Relaxed structures: P63/mmc SrAgP(10-12) on P-4m2 Si3Ge(210) [diamond structure (310)]

2 cells of SrAgP(10-12) on 2 of Si3Ge(210), with [1-210] along [1-20]; the film is strained by −1.6% and −2.1% in the plane and +1.5% along its normal. The learned potential PET-MAD placed the film on the substrate, for up to three pairs of terminations. DFT then relaxed up to 6 Å on each side of the interface, with the rest of the substrate held and the rest of the film rigid, and the same atoms of each slab alone.

The interface (32 Ag, 26 Ge, 12 H, 32 P, 78 Si and 32 Sr atoms), relaxed in r2SCAN+rVV10:
212
Lattice="0 8.6493 0 -10.9919 0 0 0 0 60.48" pbc="T T F"
H -8.513 3.709 7.514
H -3.017 3.709 7.514
H -6.966 5.462 7.947
H -1.47 5.462 7.947
H -10.45 6.645 8.401
H -4.954 6.645 8.401
H -9.943 2.549 8.485
H -4.447 2.549 8.485
H -6.067 0.759 8.596
H -0.571 0.759 8.596
Si -7.999 4.6 8.584
Si -2.503 4.6 8.584
H -7.453 8.232 9.286
H -1.957 8.232 9.286
Ge -10.886 1.829 9.438
Ge -5.39 1.829 9.438
Si -9.601 6.06 9.48
Si -4.105 6.06 9.48
Si -6.899 3.449 10.313
Si -1.403 3.449 10.313
Si -8.303 7.753 10.408
Si -2.807 7.753 10.408
Si -9.597 0.883 11.2
Si -4.101 0.883 11.2
Ge -5.496 5.164 11.193
Ge 0 5.164 11.193
Si -8.243 2.6 12.052
Si -2.747 2.6 12.052
Si -6.894 6.901 12.075
Si -1.398 6.901 12.075
Ge -5.507 0.002 12.921
Ge -0.011 0.002 12.921
Si -9.581 4.33 12.926
Si -4.085 4.33 12.926
Si -6.907 1.734 13.787
Si -1.411 1.734 13.787
Si -8.24 6.053 13.8
Si -2.744 6.053 13.8
Ge -5.496 3.46 14.655
Ge 0 3.46 14.655
Si -9.591 7.784 14.655
Si -4.095 7.784 14.655
Si -8.244 0.865 15.52
Si -2.748 0.865 15.52
Si -6.897 5.19 15.52
Si -1.401 5.19 15.52
Si -9.591 2.595 16.384
Si -4.095 2.595 16.384
Ge -5.496 6.919 16.384
Ge 0 6.919 16.384
Si -6.897 0 17.25
Si -1.401 0 17.25
Si -8.244 4.325 17.25
Si -2.748 4.325 17.25
Ge -5.496 1.73 18.114
Ge 0 1.73 18.114
Si -9.591 6.054 18.114
Si -4.095 6.054 18.114
Si -6.897 3.46 18.979
Si -1.401 3.46 18.979
Si -8.244 7.784 18.979
Si -2.748 7.784 18.979
Si -9.591 0.865 19.844
Si -4.095 0.865 19.844
Ge -5.496 5.19 19.844
Ge 0 5.19 19.844
Si -8.244 2.595 20.709
Si -2.748 2.595 20.709
Si -6.897 6.919 20.709
Si -1.401 6.919 20.709
Ge -5.496 0 21.574
Ge 0 0 21.574
Si -9.591 4.325 21.574
Si -4.095 4.325 21.574
Si -6.897 1.73 22.439
Si -1.401 1.73 22.439
Si -8.244 6.054 22.439
Si -2.748 6.054 22.439
Ge -5.496 3.46 23.304
Ge 0 3.46 23.304
Si -9.591 7.784 23.304
Si -4.095 7.784 23.304
Si -8.244 0.865 24.169
Si -2.748 0.865 24.169
Si -6.897 5.19 24.169
Si -1.401 5.19 24.169
Si -9.591 2.595 25.034
Si -4.095 2.595 25.034
Ge -5.496 6.919 25.034
Ge 0 6.919 25.034
Si -8.295 4.357 25.84
Si -6.86 0.013 25.878
Si -2.81 4.359 25.856
Si -1.426 8.621 25.954
Ge -0.06 1.774 26.735
Ge -5.468 1.742 26.808
Si -9.624 6.047 26.8
Si -4.108 6.06 26.852
Si -6.908 3.565 27.521
Si -1.494 3.533 27.566
Si -8.174 7.734 27.573
Si -2.686 7.696 27.796
Si -9.496 0.841 28.279
Ge -0.084 5.2 28.536
Si -4.035 0.81 28.552
Ge -5.563 5.221 28.609
Si -8.309 2.635 29.133
Si -2.739 2.617 29.335
Si -6.988 6.988 29.472
Si -1.271 6.988 29.704
Si -6.295 2.045 30.124
Ge -10.624 0.078 30.153
Si -9.91 3.956 30.19
Si -4.63 3.773 30.321
Ge -5.327 8.55 30.47
Si -0.815 2.154 30.718
Ag -8.623 6 31.109
Ag -8.002 0.005 31.878
P -1.902 6.451 31.877
Ag -2.935 4.248 32.164
P -1.824 2.063 32.74
Sr -5.441 6.204 32.73
Ag -3.068 8.445 32.86
Sr -5.276 2.071 33.107
Sr -10.639 4.2 33.086
Sr -10.809 8.452 33.126
P -8.314 1.993 33.467
P -8.367 6.388 33.568
P -4.516 8.478 35.138
P -4.556 4.202 35.218
Ag -10.065 1.998 35.297
Ag -10.065 6.351 35.376
Sr -2.317 6.309 35.55
Sr -2.274 2.035 35.674
Sr -7.705 4.15 35.652
Sr -7.703 8.524 35.658
Ag -5.398 2.001 36.233
P -10.935 4.177 36.248
Ag -5.45 6.355 36.153
P -10.956 8.5 36.278
P -7.133 2.018 38.069
Ag -1.644 4.179 38.077
P -7.133 6.342 38.069
Ag -1.644 8.504 38.077
Sr -10.307 2.017 38.551
Sr -4.811 4.178 38.55
Sr -10.307 6.341 38.551
Sr -4.811 8.503 38.55
P -2.49 2.018 39.031
Ag -7.98 4.18 39.023
P -2.49 6.342 39.031
Ag -7.98 8.505 39.023
Ag -4.17 2.017 40.915
P -9.659 4.18 40.907
Ag -4.17 6.342 40.915
P -9.659 8.505 40.907
Sr -7.338 2.016 41.388
Sr -1.841 4.179 41.389
Sr -7.338 6.34 41.388
Sr -1.841 8.504 41.389
Ag -10.507 2.018 41.861
P -5.017 4.18 41.868
Ag -10.507 6.342 41.861
P -5.017 8.505 41.868
P -1.193 2.018 43.745
P -1.193 6.342 43.745
Ag -6.696 4.179 43.753
Ag -6.696 8.504 43.753
Sr -4.367 2.017 44.227
Sr -9.864 4.178 44.226
Sr -4.367 6.341 44.227
Sr -9.864 8.503 44.226
P -7.543 2.018 44.706
Ag -2.041 4.18 44.699
P -7.543 6.342 44.706
Ag -2.041 8.505 44.699
Ag -9.223 2.017 46.591
P -3.72 4.18 46.583
Ag -9.223 6.342 46.591
P -3.72 8.505 46.583
Sr -1.398 2.016 47.064
Sr -6.894 4.179 47.065
Sr -1.398 6.34 47.064
Sr -6.894 8.504 47.065
Ag -4.567 2.018 47.537
P -10.069 4.18 47.544
Ag -4.567 6.342 47.537
P -10.069 8.505 47.544
P -6.309 2.021 49.392
Ag -0.758 4.178 49.388
P -6.309 6.345 49.392
Ag -0.758 8.502 49.388
Sr -9.404 2.016 49.835
Sr -9.404 6.341 49.835
Sr -3.941 4.179 49.897
Sr -3.941 8.504 49.897
P -1.572 2.018 50.373
P -1.572 6.343 50.373
Ag -7.069 4.181 50.459
Ag -7.069 8.506 50.459
Ag -3.312 2.019 52.306
P -8.844 4.182 52.324
Ag -3.312 6.344 52.306
P -8.844 8.506 52.324
Sr -1.088 4.182 52.595
Sr -1.088 8.507 52.595
Sr -6.352 2.019 52.868
Sr -6.352 6.343 52.868
Ag -9.56 2.02 52.99
P -4.264 4.184 52.977
Ag -9.56 6.345 52.99
P -4.264 8.509 52.977

The strained slab of P63/mmc SrAgP(10-12) alone (32 Ag, 32 P and 32 Sr atoms), relaxed in r2SCAN+rVV10:
96
Lattice="0 8.6493 0 -10.9919 0 0 0 0 33.6" pbc="T T F"
Ag -7.855 4.162 6.516
Ag -7.855 8.487 6.516
P -2.066 2 6.629
P -2.066 6.325 6.629
Sr -0.016 4.163 6.679
Sr -0.016 8.487 6.679
Sr -5.256 2 7.033
Sr -5.256 6.325 7.033
P -8.409 2 7.267
Ag -3.028 4.163 7.335
P -8.409 6.325 7.267
Ag -3.028 8.487 7.335
Ag -10.238 2 9.093
Ag -10.238 6.325 9.093
P -4.744 4.162 9.233
P -4.744 8.487 9.233
Sr -2.354 2 9.71
Sr -2.354 6.325 9.71
Sr -7.892 4.163 9.759
Sr -7.892 8.487 9.759
Ag -5.545 2 10.209
P -10.96 4.163 10.196
Ag -5.545 6.324 10.209
P -10.96 8.487 10.196
P -7.208 2.001 12.063
Ag -1.719 4.163 12.071
P -7.208 6.326 12.063
Ag -1.719 8.487 12.071
Sr -10.382 2 12.545
Sr -4.887 4.162 12.544
Sr -10.382 6.325 12.545
Sr -4.887 8.486 12.544
P -2.566 2.001 13.024
Ag -8.056 4.164 13.017
P -2.566 6.326 13.024
Ag -8.056 8.488 13.017
Ag -4.245 2 14.909
P -9.734 4.163 14.901
Ag -4.245 6.325 14.909
P -9.734 8.488 14.901
Sr -7.413 1.999 15.382
Sr -1.916 4.162 15.383
Sr -7.413 6.324 15.382
Sr -1.916 8.487 15.383
Ag -10.582 2.001 15.855
P -5.092 4.163 15.862
Ag -10.582 6.326 15.855
P -5.092 8.488 15.862
P -1.269 2.001 17.739
Ag -6.772 4.163 17.747
P -1.269 6.326 17.739
Ag -6.772 8.487 17.747
Sr -4.443 2 18.221
Sr -9.939 4.162 18.22
Sr -4.443 6.325 18.221
Sr -9.939 8.486 18.22
P -7.618 2.001 18.7
Ag -2.116 4.164 18.693
P -7.618 6.326 18.7
Ag -2.116 8.488 18.693
Ag -9.298 2 20.585
P -3.795 4.163 20.577
Ag -9.298 6.325 20.585
P -3.795 8.488 20.577
Sr -1.474 1.999 21.058
Sr -6.969 4.162 21.059
Sr -1.474 6.324 21.058
Sr -6.969 8.487 21.059
Ag -4.643 2.001 21.531
P -10.145 4.163 21.538
Ag -4.643 6.326 21.531
P -10.145 8.488 21.538
P -6.384 2.004 23.386
Ag -0.834 4.161 23.382
P -6.384 6.329 23.386
Ag -0.834 8.486 23.382
Sr -9.479 2 23.829
Sr -9.479 6.324 23.829
Sr -4.016 4.163 23.89
Sr -4.016 8.487 23.89
P -1.647 2.002 24.367
P -1.647 6.326 24.367
Ag -7.144 4.165 24.453
Ag -7.144 8.489 24.453
Ag -3.388 2.003 26.3
P -8.919 4.165 26.318
Ag -3.388 6.328 26.3
P -8.919 8.49 26.318
Sr -1.163 4.166 26.589
Sr -1.163 8.49 26.589
Sr -6.427 2.002 26.862
Sr -6.427 6.327 26.862
Ag -9.635 2.004 26.984
P -4.34 4.168 26.971
Ag -9.635 6.329 26.984
P -4.34 8.492 26.971
